Relaxed structures: Rh(001) on MoN(10−11) (δ-MoN structure)

The metal film is strained to fit the substrate, and the learned potential PET-MAD placed it. DFT then relaxed the substrate's upper half and the film's two nearest planes, with the rest of the film rigid.

The substrate's slab alone (24 Mo and 24 N atoms), relaxed in r2SCAN+rVV10:
48
Lattice="-2.0401 5.3475 0 -8.0282 0 0 0 0 28.5272" pbc="T T F"
N -4.025 1.526 5.52
N -5.031 4.206 5.5
Mo -1.941 2.321 5.948
N -6.966 0.403 6.04
Mo -5.856 2.369 5.959
N -7.997 3.076 6.035
Mo -6.871 5.025 5.96
Mo -2.977 4.99 5.964
N -1.997 0.79 7.403
N -3.001 3.429 7.401
Mo -8.029 1.51 7.502
Mo -9.062 4.221 7.509
Mo -4.049 1.525 7.6
Mo -5.073 4.184 7.583
N -6.006 2.297 8.037
N -7.023 4.98 8.037
N -8.805 2.761 9.15
N -7.881 0.061 9.165
Mo -5.819 0.829 9.644
Mo -1.848 0.952 9.602
Mo -2.784 3.406 9.602
Mo -6.798 3.532 9.653
N -4.776 4.303 9.768
N -3.882 1.582 9.885
N -6.887 1.973 11.138
N -7.95 4.608 11.131
Mo -7.958 0.089 11.299
Mo -8.922 2.645 11.314
Mo -4.926 2.796 11.313
Mo -5.91 5.323 11.308
N -1.906 0.805 11.78
N -2.861 3.491 11.769
N -4.702 1.265 12.884
N -5.749 3.928 12.941
Mo -6.658 2.008 13.353
Mo -3.713 4.697 13.428
Mo -7.707 4.752 13.35
N -7.729 0.119 13.52
Mo -2.689 2.034 13.453
N -8.724 2.78 13.526
N -2.733 0.476 14.902
N -3.756 3.161 14.898
Mo -4.88 1.191 14.986
Mo -0.749 1.246 14.98
Mo -5.898 3.873 14.987
Mo -1.762 3.908 14.967
N -6.713 2.022 15.435
N -7.741 4.702 15.432

The strained film alone (24 Rh atoms), relaxed in r2SCAN+rVV10:
24
Lattice="-2.0401 5.3475 0 -8.0282 0 0 0 0 28.5272" pbc="T T F"
Rh -4.586 1.125 17.566
Rh -0.571 1.125 17.566
Rh -6.604 2.907 17.566
Rh -2.589 2.907 17.566
Rh -8.622 4.69 17.566
Rh -4.608 4.69 17.566
Rh -6.597 1.125 19.418
Rh -2.582 1.125 19.418
Rh -8.615 2.907 19.418
Rh -4.6 2.907 19.418
Rh -6.619 4.69 19.418
Rh -2.604 4.69 19.418
Rh -4.591 1.125 21.343
Rh -0.577 1.125 21.343
Rh -6.609 2.907 21.343
Rh -2.595 2.907 21.343
Rh -8.627 4.689 21.343
Rh -4.613 4.689 21.343
Rh -6.598 1.125 23.237
Rh -2.584 1.125 23.237
Rh -8.616 2.907 23.237
Rh -4.602 2.907 23.237
Rh -6.62 4.689 23.237
Rh -2.606 4.689 23.237
